Relaxed structures from a DFT study of these cases:
- a 2-atom Zn cluster on W(110)
- a single Zn adatom on W(110)
- a 3-atom Zn cluster on W(110)
- a 4-atom Zn cluster on W(110)
- a 5-atom Zn cluster on W(110)
- a 6-atom Zn cluster on W(110)

They can include metastable forms and reference structures, such as a clean host or a free molecule. Learned potentials proposed many of the starting structures, and made any amorphous part.

A slab (W96Zn6), relaxed in PBEsol with the first 48 atoms held:
102
Lattice="10.9275 -7.7269 0 7.285 10.3025 0 0 0 25.1433" pbc="T T F"
W 7.285 -5.151 1.995
W 10.017 -5.151 1.995
W 3.643 -2.575 1.995
W 6.375 -2.575 1.995
W 9.106 -2.575 1.995
W 11.838 -2.575 1.995
W 0 0 1.995
W 2.732 0 1.995
W 5.464 0 1.995
W 8.195 0 1.995
W 10.927 0 1.995
W 13.659 0 1.995
W 1.821 2.575 1.995
W 4.553 2.575 1.995
W 7.285 2.575 1.995
W 10.017 2.575 1.995
W 12.749 2.575 1.995
W 15.481 2.575 1.995
W 3.643 5.151 1.995
W 6.375 5.151 1.995
W 9.106 5.151 1.995
W 11.838 5.151 1.995
W 5.464 7.727 1.995
W 8.195 7.727 1.995
W 9.106 -6.439 4.227
W 5.464 -3.863 4.227
W 8.195 -3.863 4.227
W 10.927 -3.863 4.227
W 1.821 -1.288 4.227
W 4.553 -1.288 4.227
W 7.285 -1.288 4.227
W 10.017 -1.288 4.227
W 12.749 -1.288 4.227
W 0.911 1.288 4.227
W 3.643 1.288 4.227
W 6.375 1.288 4.227
W 9.106 1.288 4.227
W 11.838 1.288 4.227
W 14.57 1.288 4.227
W 2.732 3.863 4.227
W 5.464 3.863 4.227
W 8.195 3.863 4.227
W 10.927 3.863 4.227
W 13.659 3.863 4.227
W 4.553 6.439 4.227
W 7.285 6.44 4.227
W 10.017 6.44 4.227
W 6.375 9.015 4.227
W 10.029 -5.149 6.441
W 6.381 -2.56 6.426
W 8.183 -0.012 6.426
W 10.924 -0.014 6.447
W 7.277 2.574 6.448
W 10.011 2.567 6.447
W 7.295 -5.145 6.453
W 3.639 -2.564 6.451
W 9.112 -2.579 6.456
W 11.846 -2.577 6.457
W 2.723 0 6.459
W 5.455 0.007 6.455
W 13.651 0.003 6.47
W 1.825 2.575 6.454
W 4.552 2.579 6.457
W 12.75 2.573 6.473
W 15.47 2.577 6.483
W 3.65 5.154 6.46
W 6.389 5.151 6.484
W 9.105 5.154 6.482
W 11.849 5.158 6.452
W 5.466 7.726 6.488
W 8.193 7.719 6.491
W 7.282 10.295 6.464
W 9.15 -6.396 8.613
W 10.933 -3.873 8.605
W 5.516 -3.772 8.575
W 8.216 -3.85 8.619
W 4.54 -1.262 8.617
W 7.28 -1.284 8.587
W 10.028 -1.312 8.613
W 12.748 -1.306 8.615
W 9.047 1.211 8.576
W 0.92 1.285 8.613
W 3.638 1.293 8.614
W 6.351 1.29 8.612
W 2.735 3.86 8.608
W 5.462 3.861 8.619
W 10.944 3.857 8.561
W 4.564 6.428 8.623
W 9.09 9.021 8.623
W 11.765 1.225 8.676
W 14.494 1.237 8.669
W 17.272 1.292 8.675
W 8.175 3.786 8.694
W 13.694 3.974 8.716
W 7.323 6.413 8.697
W 10.078 6.493 8.692
Zn 9.98 2.425 10.638
Zn 15.296 2.735 10.627
Zn 11.916 5.282 10.635
Zn 12.632 2.652 10.728
Zn 9.274 5.03 10.713
Zn 10.954 3.847 12.389
